Relaxed structures from a DFT study of an O vacancy near the interface of amorphous HfO2 on amorphous In2O3

They can include metastable forms and reference structures, such as a clean host or a free molecule. Learned potentials proposed many of the starting structures, and made any amorphous part.

A reaction's end (H2Hf40In52O157), relaxed in r2SCAN:
251
Lattice="11 0 0 0 11 0 0 0 26.2338" pbc="T T T"
Hf 5.449 5.606 0.242
H 6.094 9.182 0.187
O 9.792 6.966 0.316
Hf 8.031 7.769 0.306
O 10.877 4.501 0.403
O 0.984 0.846 0.466
O 3.746 6.54 0.514
In 9.729 0.109 0.642
O 7.619 0.541 0.588
In 1.681 5.672 0.78
O 2.601 3.693 0.942
O 2.713 9.827 1.044
In 0.636 2.811 1.277
In 5.622 0.471 1.372
O 3.707 1.383 1.546
O 6.416 7.196 1.483
In 3.841 8.233 1.723
O 8.705 9.203 1.654
O 9.736 1.902 1.852
O 5.493 4.661 2.011
In 10.851 8.406 1.968
In 7.883 3.065 2.057
O 1.757 7.478 2.181
In 2.078 0.227 2.457
O 5.356 9.747 2.475
O 6.107 2.062 2.583
In 4.138 3.154 2.663
O 1.008 4.984 2.849
O 8.194 5.007 2.764
O 0.171 10.266 3.031
O 1.256 2.031 3.186
In 7.299 9.295 3.191
In 6.33 6.038 3.416
In 10.063 5.384 3.562
O 4.291 7.343 3.616
O 10.219 7.492 3.774
In 10.156 1.509 3.897
In 2.28 6.452 3.952
O 8.162 2.289 4.12
O 3.437 4.5 4.176
O 7.207 7.658 4.352
O 2.642 10.569 4.454
In 6.356 1.155 4.626
O 4.36 2.025 4.608
O 10.396 3.516 4.649
In 1.508 3.622 4.616
O 7.816 10.599 4.744
In 4.13 8.997 4.992
In 0.729 9.647 5.043
O 6.369 5.059 5.374
O 2.171 8.092 5.386
O 10.609 0.528 5.646
O 1.297 5.566 5.642
In 8.92 7.595 5.57
In 8.25 3.7 5.679
O 9.222 5.565 5.652
In 4.735 3.755 5.825
In 3.18 0.873 6.115
O 5.062 10.653 6.087
O 6.646 2.472 6.321
O 1.784 2.522 6.355
O 10.291 8.953 6.457
In 8.897 10.59 6.606
O 4.559 7.894 6.761
In 10.754 5.021 7.035
In 2.622 6.745 7.106
O 7.542 7.9 7.136
In 6.01 6.33 7.179
O 4.173 5.186 7.289
O 9.632 3.18 7.412
In 0.3 1.6 7.514
O 4.152 2.326 7.458
O 1.833 10.892 7.589
In 5.955 1.402 7.949
In 5.706 9.337 7.916
O 7.354 10.783 8.057
O 1.565 5.037 8.187
O 10.078 6.505 8.335
O 10.063 0.137 8.36
In 2.963 3.618 8.587
O 7.294 5.133 8.59
O 1.666 7.735 8.647
In 0.335 9.311 8.563
O 4.674 10.949 9.027
In 8.255 7.21 9.072
O 5.989 7.638 9.138
O 1.485 2.171 9.353
In 8.706 3.509 9.36
In 2.631 0.347 9.602
O 6.611 2.379 9.67
In 0.684 6.091 9.747
O 9.545 8.886 9.698
O 10.444 4.386 10.018
In 8.607 10.825 9.989
O 4.054 4.181 10.218
In 6.045 4.488 10.192
O 1.302 10.012 10.469
O 9.337 1.815 10.643
In 5.557 0.81 10.915
O 6.668 10.009 10.862
In 0.362 2.89 11.093
O 7.936 7.312 11.196
In 5.693 8.002 11.188
O 7.843 4.266 11.321
O 3.587 7.433 11.25
O 3.574 1.123 11.36
O 0.476 7.167 11.488
O 1.679 4.731 11.557
O 5.745 5.897 11.753
In 9.701 8.281 11.812
In 2.018 8.618 11.842
In 3.664 5.419 11.972
O 9.045 10.295 12.067
In 8.287 2.581 12.438
O 6.732 1.189 12.54
O 0.97 1.6 12.748
In 7.693 5.87 12.741
O 10.243 3.679 12.895
In 0.232 5.51 12.956
In 3.051 2.242 13.059
O 4.477 3.695 13.131
O 5.849 8.666 13.22
In 7.215 10.249 13.222
In 10.538 0.018 13.279
O 0.221 9.062 13.319
O 9.522 6.799 13.421
O 3.133 9.052 13.56
O 9.29 1.56 14.024
O 7.231 3.492 14.188
O 1.631 3.917 14.241
O 3.995 6.082 14.172
O 3.671 0.998 14.611
Hf 0.142 2.656 14.609
O 6.738 6.025 14.58
Hf 4.543 8.084 14.725
O 8.733 9.254 14.697
Hf 5.426 4.319 14.803
O 0.8 6.424 14.759
In 2.259 10.411 14.829
O 0.525 0.538 15.141
Hf 10.467 8.031 15.116
O 6.921 0.351 15.156
Hf 2.454 5.502 15.526
Hf 7.965 2.206 15.616
O 9.712 3.645 15.66
O 1.232 8.807 15.746
O 3.621 3.85 15.937
O 6.176 8.408 15.883
O 3.878 9.745 16.097
Hf 4.956 0.612 16.185
O 5.929 2.597 16.268
O 9.269 6.538 16.285
Hf 7.178 6.828 16.438
O 3.376 7.165 16.356
Hf 8.108 10.07 16.476
O 9.164 0.827 16.595
O 0.913 2.443 16.614
O 5.732 5.354 16.71
O 10.086 9.389 16.902
Hf 9.43 4.745 17.293
Hf 0.12 0.736 17.376
O 1.774 5.057 17.385
Hf 2.317 8.508 17.4
O 8.076 3.232 17.479
O 6.277 10.694 17.47
O 3.69 1.166 17.621
Hf 2.603 3.109 17.634
O 7.872 8.354 17.773
O 1.566 10.398 17.88
Hf 6.276 3.982 17.996
O 0.699 7.483 18.175
O 7.678 5.614 18.255
O 4.434 3.439 18.546
O 10.642 4.442 18.8
Hf 9.936 8.598 18.788
O 8.508 10.359 18.812
O 1.525 1.649 18.95
O 10.115 1.516 19.037
Hf 6.603 9.635 19.103
Hf 2.958 0.13 19.346
O 3.206 8.999 19.251
Hf 1.263 5.805 19.374
O 5.872 7.8 19.42
O 2.158 3.864 19.634
O 3.213 6.215 19.621
O 5.011 10.73 19.849
O 9.133 7.139 19.903
Hf 0.265 2.902 20.103
O 6.176 4.451 20.091
Hf 7.192 6.372 20.224
O 10.521 9.832 20.266
Hf 8.992 0.533 20.413
O 7.256 1.76 20.548
Hf 4.127 3.66 20.505
Hf 4.077 7.621 20.574
O 0.616 7.37 20.716
O 3.686 1.69 20.765
O 7.217 10.177 21.051
O 0.332 4.883 21.194
O 1.946 10.706 21.182
O 9.61 2.439 21.341
O 8.481 5.095 21.289
Hf 5.683 0.771 21.453
O 5.553 6.632 21.601
Hf 7.513 3.439 21.812
Hf 9.964 6.485 21.828
Hf 0.916 9.045 21.76
O 1.112 2.439 21.96
O 3.266 4.716 21.963
O 7.88 7.581 21.99
O 5.427 2.808 22.125
O 2.887 7.994 22.159
O 9.331 0.065 22.373
O 4.239 10.864 22.576
Hf 2.472 1.063 22.729
O 10.088 8.492 22.677
Hf 8.09 9.494 22.887
Hf 1.387 4.418 23.012
O 6.535 4.732 23.168
Hf 10.246 1.727 23.269
O 0.651 6.388 23.279
O 6.759 0.308 23.419
Hf 6.682 6.725 23.442
O 8.264 2.733 23.522
Hf 4.513 4.38 23.596
O 0.822 0.501 23.737
O 6.199 8.793 23.662
O 3.012 2.821 23.751
O 9.2 6.184 23.852
O 1.25 8.939 23.875
O 10.841 3.563 24.007
O 4.771 6.374 24.214
Hf 2.761 7.274 24.156
Hf 4.959 10.336 24.303
O 2.626 5.209 24.424
O 3.127 0.467 24.732
Hf 10.591 7.749 24.672
O 8.569 8.736 24.818
O 9.36 0.987 24.984
O 3.638 8.945 24.993
Hf 7.44 1.636 25.079
In 9.355 4.572 25.217
O 7.095 6.289 25.446
O 5.444 0.962 25.541
O 4.993 3.836 25.5
Hf 1.744 10.183 25.502
O 1.341 7.245 25.661
H 6.373 9.146 25.714
In 3.489 2.292 25.818
O 7.876 3.377 26.153
O 10.89 9.43 26.206

A reaction's end (H2Hf40In52O157), relaxed in r2SCAN:
251
Lattice="11 0 0 0 11 0 0 0 26.2338" pbc="T T T"
Hf 7.833 8.015 0.226
Hf 5.498 5.589 0.277
O 9.638 7.112 0.3
O 10.882 4.541 0.43
O 0.936 0.892 0.501
O 3.755 6.451 0.479
In 9.739 0.187 0.671
In 1.718 5.621 0.663
O 7.649 0.805 0.78
O 2.644 3.645 0.976
O 2.353 9.734 1.1
H 4.926 9.573 1.16
In 0.663 2.857 1.347
In 5.635 0.305 1.458
O 6.481 7.188 1.532
In 3.698 8.232 1.51
O 3.705 1.283 1.597
O 8.674 9.332 1.656
O 9.81 1.952 1.917
In 10.826 8.386 1.872
In 7.861 2.909 2.027
O 5.49 4.679 2.053
O 1.687 7.347 2.116
In 2.033 0.233 2.466
O 6.038 2.056 2.594
In 4.155 3.109 2.676
O 1.004 4.881 2.866
O 8.179 4.796 2.972
O 0.145 10.23 3.094
O 1.28 2.014 3.262
In 7.527 9.296 3.346
In 6.402 6.036 3.395
O 5.688 10.296 3.429
In 10.084 5.36 3.537
O 4.264 7.485 3.457
O 10.133 7.479 3.706
In 10.189 1.449 3.946
In 2.342 6.448 3.889
O 8.169 2.108 4.099
O 3.458 4.519 4.175
O 7.219 7.628 4.425
O 2.682 10.595 4.483
In 6.336 1.03 4.601
In 1.519 3.634 4.635
O 4.337 2.04 4.654
O 10.384 3.474 4.704
In 4.269 9.099 4.868
O 8.018 10.54 4.925
In 0.799 9.634 5.055
O 2.249 8.095 5.325
O 6.379 5.075 5.373
In 8.25 3.674 5.518
O 1.288 5.605 5.601
In 8.985 7.568 5.602
O 10.724 0.514 5.708
O 9.236 5.541 5.652
In 4.77 3.76 5.818
In 3.194 0.908 6.137
O 5.098 10.747 6.23
O 6.666 2.464 6.261
O 1.813 2.583 6.411
O 10.385 8.913 6.479
O 4.64 7.957 6.649
In 9.01 10.562 6.704
In 10.758 4.981 7.013
In 2.642 6.771 7.032
In 6.039 6.372 7.137
O 4.189 5.24 7.248
O 7.61 7.915 7.156
O 9.643 3.146 7.417
In 0.333 1.622 7.539
O 4.191 2.368 7.478
O 1.889 10.919 7.616
In 5.985 1.391 7.893
In 5.726 9.365 7.907
O 1.575 5.045 8.145
O 7.409 10.791 8.097
O 10.099 6.481 8.317
O 10.139 0.133 8.418
In 2.97 3.64 8.566
O 7.299 5.163 8.581
O 1.712 7.724 8.609
In 0.397 9.306 8.596
O 4.71 10.973 9.05
In 8.285 7.195 9.071
O 5.977 7.662 9.107
In 8.714 3.506 9.342
O 1.512 2.184 9.367
In 2.67 0.371 9.621
O 6.633 2.392 9.62
In 0.71 6.076 9.724
O 9.579 8.88 9.69
O 10.462 4.372 10.002
In 8.627 10.82 10.011
O 4.063 4.21 10.191
In 6.056 4.496 10.17
O 1.363 10.001 10.46
O 9.34 1.817 10.636
In 5.587 0.832 10.899
O 6.684 10.012 10.86
In 0.368 2.884 11.102
O 7.946 7.314 11.176
O 3.593 7.435 11.246
In 5.698 8.011 11.169
O 7.85 4.268 11.303
O 3.606 1.156 11.362
O 1.691 4.734 11.543
O 0.485 7.162 11.456
O 5.756 5.907 11.727
In 9.713 8.274 11.81
In 2.024 8.608 11.866
In 3.679 5.422 11.971
O 9.061 10.288 12.064
In 8.306 2.595 12.441
O 6.762 1.192 12.52
O 0.973 1.587 12.745
In 7.689 5.875 12.733
O 10.254 3.679 12.888
In 0.244 5.509 12.946
In 3.051 2.254 13.074
O 4.492 3.699 13.116
O 5.863 8.66 13.2
In 7.221 10.249 13.224
O 0.24 9.044 13.299
In 10.522 10.989 13.331
O 9.526 6.791 13.402
O 3.155 9.069 13.557
O 9.3 1.564 14.022
O 7.24 3.482 14.185
O 1.646 3.904 14.226
O 3.999 6.083 14.16
O 3.679 1.006 14.613
Hf 0.152 2.648 14.616
O 6.738 6.017 14.572
O 0.808 6.414 14.749
Hf 4.556 8.088 14.724
O 8.773 9.285 14.67
Hf 5.435 4.31 14.805
In 2.277 10.418 14.84
O 6.929 0.343 15.149
O 0.535 0.537 15.145
Hf 10.476 8.023 15.127
Hf 2.467 5.497 15.528
Hf 7.973 2.196 15.622
O 9.72 3.635 15.662
O 1.242 8.807 15.729
O 3.63 3.846 15.932
O 6.21 8.415 15.851
O 3.901 9.741 16.087
Hf 4.96 0.612 16.198
O 5.935 2.592 16.263
O 9.266 6.526 16.269
O 3.383 7.168 16.344
Hf 7.184 6.82 16.442
Hf 8.114 10.058 16.478
O 9.176 0.815 16.591
O 0.926 2.438 16.614
O 5.737 5.345 16.706
O 10.081 9.346 16.884
Hf 9.431 4.734 17.301
Hf 0.128 0.748 17.402
O 1.786 5.046 17.379
Hf 2.312 8.503 17.401
O 8.078 3.218 17.48
O 6.287 10.705 17.477
O 3.697 1.154 17.633
Hf 2.611 3.105 17.651
O 7.865 8.348 17.764
O 1.567 10.399 17.869
Hf 6.277 3.97 18.001
O 0.702 7.468 18.144
O 7.681 5.601 18.245
O 4.438 3.424 18.558
O 10.651 4.427 18.793
Hf 9.944 8.588 18.792
O 8.525 10.352 18.805
O 10.115 1.531 19.044
O 1.53 1.645 18.958
Hf 6.606 9.643 19.112
O 3.195 9.005 19.236
Hf 2.96 0.123 19.378
Hf 1.263 5.796 19.373
O 5.875 7.809 19.407
O 2.17 3.861 19.64
O 3.203 6.234 19.601
O 9.131 7.128 19.881
O 5.002 10.699 19.899
Hf 0.275 2.897 20.137
O 6.182 4.426 20.085
Hf 7.189 6.359 20.218
O 10.551 9.839 20.237
Hf 8.982 0.55 20.421
Hf 4.138 3.639 20.53
O 7.251 1.756 20.588
Hf 4.075 7.63 20.562
O 0.601 7.354 20.674
O 3.694 1.672 20.795
O 7.235 10.2 21.03
O 0.331 4.862 21.191
O 1.965 10.704 21.216
O 8.479 5.076 21.274
O 9.617 2.439 21.36
Hf 5.675 0.736 21.528
O 5.524 6.583 21.537
Hf 0.908 9.03 21.734
Hf 7.498 3.44 21.836
Hf 9.956 6.474 21.819
O 1.123 2.421 21.989
O 3.249 4.686 21.985
O 7.865 7.537 21.961
O 5.422 2.801 22.149
O 2.86 8 22.128
O 9.362 0.06 22.365
O 10.076 8.464 22.609
O 4.283 10.882 22.706
Hf 2.512 1.04 22.794
Hf 8.079 9.495 22.857
Hf 1.371 4.402 23.025
O 6.51 4.741 23.183
O 0.675 6.396 23.24
Hf 10.236 1.724 23.295
Hf 6.584 6.762 23.391
O 6.804 0.286 23.479
O 8.248 2.733 23.542
O 6.132 8.789 23.473
Hf 4.495 4.367 23.622
O 0.835 0.536 23.812
O 3.033 2.794 23.799
O 1.201 8.957 23.846
O 9.23 6.187 23.859
O 10.821 3.569 24.026
O 4.67 6.384 24.101
Hf 2.691 7.267 24.115
O 2.561 5.186 24.484
Hf 5.04 10.239 24.479
Hf 10.518 7.774 24.663
O 8.592 8.797 24.702
O 3.151 0.423 24.828
O 9.329 0.996 25.009
O 3.571 8.898 25.039
Hf 7.422 1.665 25.112
In 9.363 4.619 25.243
O 6.995 6.452 25.402
O 5.003 3.857 25.529
Hf 1.669 10.201 25.476
O 5.472 1.003 25.607
O 1.278 7.263 25.652
In 3.561 2.234 25.865
H 6.457 9.488 25.898
O 7.865 3.47 26.16
O 10.802 9.48 26.171

A reaction's end (Hf40In52O157), relaxed in r2SCAN:
249
Lattice="11 0 0 0 11 0 0 0 26.2338" pbc="T T T"
O 9.653 6.939 0.246
O 10.979 4.479 0.339
Hf 5.494 5.543 0.321
Hf 7.969 7.88 0.267
O 0.951 0.819 0.543
In 9.75 0.168 0.607
O 7.632 0.511 0.555
In 1.758 5.644 0.646
O 3.823 6.508 0.578
O 2.682 3.64 0.998
O 2.493 9.615 1.153
In 5.601 0.108 1.373
In 0.669 2.852 1.405
In 4.257 8.429 1.378
O 3.708 1.232 1.583
O 6.501 7.181 1.556
O 8.726 9.203 1.699
O 9.751 1.911 1.898
In 10.849 8.395 1.983
In 7.841 2.991 2.061
O 5.601 4.591 2.079
O 1.522 7.199 2.121
In 2.06 0.17 2.475
O 6.099 1.897 2.461
In 4.215 3.037 2.651
O 0.959 4.718 2.841
O 8.247 4.892 2.881
O 0.185 10.201 3.138
O 1.255 1.939 3.283
In 6.449 6.026 3.422
O 4.302 7.511 3.39
In 7.525 9.275 3.356
O 5.664 10.232 3.486
In 10.132 5.358 3.596
In 2.42 6.45 3.813
O 10.106 7.473 3.783
In 10.152 1.441 3.945
O 8.142 2.202 4.092
O 3.486 4.5 4.128
O 7.205 7.635 4.475
O 2.703 10.599 4.519
In 6.359 1.024 4.558
O 4.393 2.037 4.621
In 1.542 3.604 4.612
O 10.394 3.447 4.774
In 4.284 9.084 4.853
O 8.088 10.604 4.855
In 0.829 9.645 5.104
O 2.272 8.079 5.288
O 6.401 5.062 5.382
O 1.299 5.599 5.54
In 8.274 3.648 5.618
In 8.992 7.559 5.64
O 10.713 0.524 5.715
O 9.223 5.527 5.672
In 4.783 3.76 5.799
In 3.223 0.907 6.143
O 6.678 2.438 6.266
O 5.123 10.768 6.263
O 1.838 2.58 6.407
O 10.392 8.926 6.506
O 4.64 7.961 6.645
In 9.004 10.567 6.697
In 10.782 4.97 6.981
In 2.634 6.77 6.994
In 6.035 6.378 7.133
O 4.185 5.242 7.222
O 7.608 7.928 7.173
O 9.644 3.147 7.444
In 0.339 1.619 7.527
O 4.205 2.381 7.463
O 1.888 10.918 7.613
In 5.984 1.374 7.888
In 5.714 9.365 7.915
O 1.572 5.049 8.124
O 7.415 10.781 8.1
O 10.091 6.472 8.289
O 10.136 0.142 8.421
In 2.971 3.644 8.543
O 7.294 5.164 8.576
O 1.706 7.724 8.582
In 0.392 9.312 8.594
In 8.285 7.191 9.073
O 5.963 7.66 9.108
O 4.698 10.976 9.061
O 1.507 2.196 9.357
In 8.712 3.518 9.355
In 2.659 0.379 9.623
O 6.623 2.392 9.618
In 0.7 6.09 9.699
O 9.576 8.878 9.691
O 10.453 4.397 10.02
In 8.625 10.826 10.005
O 4.05 4.226 10.174
In 6.044 4.499 10.162
O 1.354 10.006 10.459
O 9.336 1.827 10.642
In 5.574 0.842 10.897
O 6.673 10.02 10.864
In 0.363 2.895 11.096
O 7.934 7.317 11.174
O 3.581 7.446 11.249
In 5.688 8.018 11.167
O 7.835 4.276 11.301
O 3.592 1.171 11.363
O 0.475 7.165 11.444
O 1.686 4.734 11.547
O 5.744 5.912 11.725
In 9.701 8.281 11.806
In 2.009 8.614 11.866
In 3.668 5.432 11.961
O 9.044 10.297 12.061
In 8.29 2.604 12.437
O 6.743 1.205 12.522
O 0.956 1.6 12.744
In 7.673 5.881 12.736
O 10.236 3.693 12.886
In 0.23 5.52 12.934
In 3.032 2.273 13.068
O 4.473 3.715 13.116
O 5.844 8.67 13.2
In 7.202 10.261 13.218
In 10.504 0.006 13.321
O 0.217 9.056 13.292
O 9.509 6.803 13.401
O 3.133 9.085 13.557
O 9.277 1.576 14.021
O 7.219 3.506 14.178
O 1.622 3.922 14.227
O 3.982 6.099 14.161
O 3.656 1.026 14.611
Hf 0.127 2.667 14.611
O 6.72 6.038 14.577
O 0.786 6.435 14.74
Hf 4.535 8.104 14.72
O 8.749 9.299 14.675
Hf 5.412 4.332 14.803
In 2.254 10.44 14.833
O 6.902 0.361 15.148
O 0.51 0.554 15.141
Hf 10.448 8.037 15.121
Hf 2.441 5.516 15.521
Hf 7.944 2.217 15.616
O 9.691 3.652 15.657
O 1.208 8.831 15.721
O 3.604 3.868 15.93
O 6.182 8.436 15.855
O 3.871 9.762 16.086
Hf 4.937 0.632 16.194
O 5.909 2.615 16.258
O 9.239 6.548 16.268
O 3.353 7.19 16.339
Hf 7.157 6.844 16.447
Hf 8.088 10.079 16.478
O 9.143 0.839 16.59
O 0.897 2.459 16.608
O 5.71 5.369 16.708
O 10.057 9.383 16.899
Hf 9.4 4.755 17.291
Hf 0.097 0.764 17.392
O 1.752 5.07 17.373
Hf 2.278 8.525 17.388
O 8.046 3.244 17.476
O 6.259 10.722 17.478
O 3.671 1.181 17.626
Hf 2.581 3.129 17.642
O 7.846 8.371 17.764
O 1.538 10.421 17.862
Hf 6.25 4.001 18.005
O 0.666 7.49 18.14
O 7.656 5.628 18.257
O 4.408 3.455 18.552
O 10.616 4.457 18.789
Hf 9.917 8.616 18.804
O 8.487 10.373 18.814
O 1.5 1.671 18.948
O 10.086 1.541 19.037
Hf 6.578 9.655 19.112
O 3.163 9.03 19.217
Hf 2.929 0.15 19.36
Hf 1.226 5.824 19.368
O 5.836 7.819 19.379
O 2.134 3.887 19.633
O 3.167 6.252 19.597
O 9.064 7.191 19.919
O 4.97 10.708 19.889
Hf 0.238 2.921 20.118
O 6.135 4.473 20.092
Hf 7.144 6.398 20.235
O 10.508 9.877 20.25
Hf 8.952 0.564 20.422
Hf 4.097 3.666 20.521
Hf 4.035 7.664 20.533
O 7.209 1.775 20.569
O 0.546 7.4 20.666
O 3.675 1.696 20.762
O 7.186 10.196 21.055
O 0.297 4.902 21.184
O 1.928 10.733 21.195
O 9.579 2.461 21.333
O 8.438 5.118 21.287
Hf 5.643 0.772 21.495
O 5.493 6.674 21.56
Hf 0.87 9.073 21.74
Hf 7.46 3.465 21.828
Hf 9.919 6.502 21.826
O 1.102 2.462 21.965
O 3.223 4.72 21.984
O 7.801 7.601 22.016
O 5.384 2.826 22.139
O 2.824 8.044 22.097
O 9.303 0.082 22.371
O 10.04 8.5 22.645
O 4.218 10.898 22.664
Hf 2.432 1.063 22.79
Hf 8.045 9.526 22.907
Hf 1.342 4.428 23.015
O 6.471 4.767 23.173
O 0.665 6.432 23.227
Hf 10.202 1.758 23.276
O 6.74 0.298 23.446
Hf 6.544 6.774 23.429
O 8.192 2.727 23.509
Hf 4.46 4.376 23.626
O 0.777 0.549 23.765
O 2.998 2.806 23.796
O 6.165 8.814 23.767
O 1.189 8.988 23.845
O 9.22 6.21 23.856
O 10.762 3.618 23.962
O 4.632 6.405 24.09
Hf 2.678 7.287 24.073
Hf 4.948 10.353 24.406
O 2.539 5.205 24.487
Hf 10.54 7.781 24.65
O 3.075 0.429 24.827
O 8.581 8.834 24.807
O 9.349 1.067 24.989
O 3.558 8.926 24.991
Hf 7.399 1.68 25.114
In 9.378 4.648 25.278
O 6.981 6.402 25.433
O 5.423 1.067 25.532
O 4.979 3.87 25.525
O 1.306 7.296 25.622
Hf 1.714 10.108 25.568
In 3.529 2.233 25.872
O 7.869 3.443 26.174
O 10.821 9.415 26.224

A reaction's end (H2Hf40In52O157), relaxed in HSE06:
251
Lattice="11 0 0 0 11 0 0 0 26.2338" pbc="T T T"
Hf 5.424 5.631 0.232
O 9.781 6.976 0.333
Hf 8.02 7.772 0.298
O 10.867 4.481 0.422
O 0.977 0.841 0.476
O 3.72 6.552 0.528
In 9.725 0.093 0.649
O 7.605 0.463 0.556
In 1.667 5.666 0.813
O 2.578 3.689 0.935
O 2.729 9.845 1.057
In 0.626 2.79 1.266
In 5.604 0.49 1.386
O 6.365 7.232 1.445
O 3.704 1.411 1.563
In 3.842 8.246 1.732
O 8.693 9.191 1.666
O 9.715 1.875 1.869
O 5.481 4.691 2.013
In 10.842 8.399 1.976
In 7.895 3.089 2.061
O 1.748 7.486 2.181
In 2.068 0.233 2.468
O 5.351 9.787 2.502
O 6.132 2.076 2.567
In 4.152 3.175 2.662
O 8.192 5.028 2.739
O 1 5.012 2.863
O 0.189 10.242 3.03
O 1.232 2.04 3.176
In 7.284 9.331 3.19
In 6.333 6.056 3.404
In 10.05 5.389 3.557
O 4.267 7.386 3.628
O 10.214 7.478 3.769
In 10.147 1.566 3.918
In 2.266 6.48 3.954
O 8.161 2.355 4.142
O 3.428 4.508 4.164
O 7.228 7.669 4.304
O 2.622 10.6 4.471
In 6.366 1.208 4.629
O 4.386 2.059 4.609
In 1.513 3.639 4.6
O 10.411 3.552 4.656
O 7.778 10.636 4.741
In 4.093 9.022 5.011
In 0.71 9.671 5.039
O 6.351 5.091 5.374
O 2.145 8.115 5.386
O 10.582 0.548 5.638
O 1.32 5.578 5.648
O 9.217 5.578 5.642
In 8.908 7.602 5.552
In 8.228 3.737 5.717
In 4.723 3.792 5.823
In 3.179 0.902 6.118
O 5.019 10.662 6.102
O 1.765 2.515 6.322
O 6.638 2.501 6.337
O 10.258 8.98 6.428
In 8.883 10.611 6.599
O 4.538 7.923 6.774
In 10.76 5.041 7.005
In 2.609 6.768 7.102
O 7.533 7.884 7.114
In 5.988 6.362 7.191
O 4.158 5.223 7.276
O 9.639 3.223 7.432
In 0.301 1.619 7.513
O 4.139 2.371 7.455
O 1.829 10.935 7.614
In 5.678 9.383 7.912
In 5.943 1.441 7.962
O 7.34 10.811 8.04
O 1.549 5.05 8.194
O 10.056 0.161 8.35
O 10.037 6.467 8.334
In 2.962 3.655 8.598
O 7.275 5.153 8.61
O 1.611 7.747 8.608
In 0.349 9.37 8.571
O 4.668 10.991 9.033
In 8.246 7.246 9.053
O 5.996 7.7 9.129
O 1.487 2.205 9.361
In 8.73 3.564 9.382
In 2.638 0.394 9.618
O 6.585 2.393 9.686
In 0.644 6.12 9.721
O 9.557 8.909 9.684
In 8.603 10.843 9.985
O 10.444 4.423 10.092
O 4.061 4.234 10.201
In 6.051 4.489 10.204
O 1.348 10.02 10.459
O 9.328 1.843 10.634
O 6.674 10.037 10.847
In 5.565 0.829 10.926
In 0.378 2.911 11.111
O 7.951 7.334 11.174
In 5.696 8.022 11.178
O 7.837 4.27 11.345
O 3.599 7.449 11.259
O 3.591 1.161 11.368
O 0.485 7.181 11.468
O 1.696 4.736 11.593
O 5.754 5.922 11.733
In 9.713 8.294 11.794
In 2.025 8.622 11.834
In 3.675 5.436 11.965
O 9.056 10.299 12.062
In 8.297 2.585 12.446
O 6.759 1.182 12.534
O 0.974 1.601 12.742
In 7.695 5.904 12.714
O 10.26 3.684 12.914
In 0.232 5.519 12.936
In 3.058 2.251 13.081
O 4.477 3.706 13.123
O 5.845 8.692 13.202
In 7.226 10.252 13.217
In 10.543 0.021 13.279
O 0.214 9.069 13.309
O 9.53 6.806 13.389
O 3.121 9.069 13.549
O 9.302 1.555 14.022
O 7.227 3.449 14.2
O 3.999 6.087 14.165
O 1.655 3.888 14.257
O 3.673 0.996 14.619
Hf 0.149 2.652 14.608
O 6.766 5.991 14.559
O 0.802 6.408 14.74
Hf 4.532 8.089 14.71
O 8.734 9.24 14.694
Hf 5.443 4.309 14.793
In 2.265 10.409 14.835
O 0.539 0.534 15.134
Hf 10.47 8.022 15.1
O 6.932 0.335 15.16
Hf 2.462 5.491 15.515
Hf 7.976 2.188 15.624
O 9.715 3.618 15.676
O 1.229 8.804 15.74
O 3.642 3.855 15.941
O 6.171 8.374 15.856
O 3.881 9.739 16.087
Hf 4.965 0.603 16.189
O 5.94 2.575 16.282
O 9.27 6.513 16.277
O 3.365 7.169 16.336
Hf 7.186 6.811 16.421
Hf 8.117 10.051 16.473
O 9.178 0.803 16.598
O 0.924 2.432 16.618
O 5.754 5.335 16.69
O 10.077 9.345 16.901
Hf 9.431 4.728 17.298
Hf 0.132 0.736 17.38
O 1.788 5.047 17.379
Hf 2.311 8.502 17.396
O 8.077 3.22 17.484
O 6.285 10.669 17.466
O 3.697 1.149 17.625
Hf 2.615 3.104 17.63
O 7.856 8.339 17.766
O 1.565 10.388 17.885
Hf 6.279 3.969 17.988
O 0.704 7.472 18.181
O 7.676 5.6 18.251
O 4.442 3.423 18.551
O 10.652 4.427 18.797
Hf 9.935 8.581 18.795
O 8.518 10.332 18.822
O 1.539 1.64 18.949
O 10.133 1.492 19.047
Hf 6.61 9.62 19.103
O 3.214 8.99 19.243
Hf 2.963 0.117 19.35
Hf 1.269 5.791 19.371
O 5.878 7.792 19.445
O 2.168 3.854 19.628
O 3.208 6.22 19.624
O 9.123 7.129 19.908
O 5.021 10.712 19.857
Hf 0.277 2.887 20.107
O 6.183 4.431 20.089
Hf 7.193 6.353 20.232
O 10.525 9.811 20.276
Hf 9.006 0.51 20.425
Hf 4.137 3.632 20.508
O 7.27 1.738 20.571
Hf 4.077 7.614 20.579
O 0.605 7.353 20.718
O 3.695 1.664 20.773
O 7.227 10.162 21.056
O 0.338 4.864 21.192
O 1.956 10.683 21.196
O 9.63 2.407 21.345
O 8.481 5.08 21.297
Hf 5.693 0.746 21.46
O 5.549 6.616 21.608
Hf 7.508 3.425 21.819
Hf 9.965 6.471 21.837
Hf 0.918 9.022 21.771
O 1.125 2.425 21.965
O 3.274 4.683 21.959
O 7.886 7.553 22.008
O 5.434 2.787 22.121
O 2.882 7.98 22.166
O 9.337 0.043 22.386
O 4.256 10.857 22.598
Hf 2.487 1.048 22.736
O 10.093 8.467 22.687
Hf 8.09 9.473 22.897
Hf 1.39 4.405 23.003
O 6.527 4.716 23.171
Hf 10.253 1.708 23.276
O 0.659 6.379 23.268
O 6.77 0.278 23.441
Hf 6.667 6.713 23.448
O 8.266 2.702 23.517
Hf 4.507 4.365 23.602
O 0.837 0.49 23.745
O 6.203 8.77 23.664
O 3.021 2.807 23.762
O 9.227 6.158 23.876
O 1.251 8.922 23.897
O 10.847 3.547 24.008
O 4.771 6.359 24.24
Hf 2.751 7.263 24.171
Hf 4.977 10.314 24.322
O 2.636 5.2 24.396
O 3.139 0.461 24.747
Hf 10.591 7.73 24.684
O 8.582 8.728 24.823
O 9.374 0.985 25.001
O 3.643 8.935 25.008
Hf 7.45 1.618 25.083
In 9.374 4.545 25.222
O 7.093 6.281 25.45
O 4.983 3.839 25.512
Hf 1.746 10.19 25.514
O 5.449 0.958 25.555
O 1.327 7.196 25.663
In 3.493 2.294 25.825
O 7.903 3.347 26.158
H 6.12 9.173 26.21
O 10.899 9.424 26.225
H 6.646 9.728 26.16
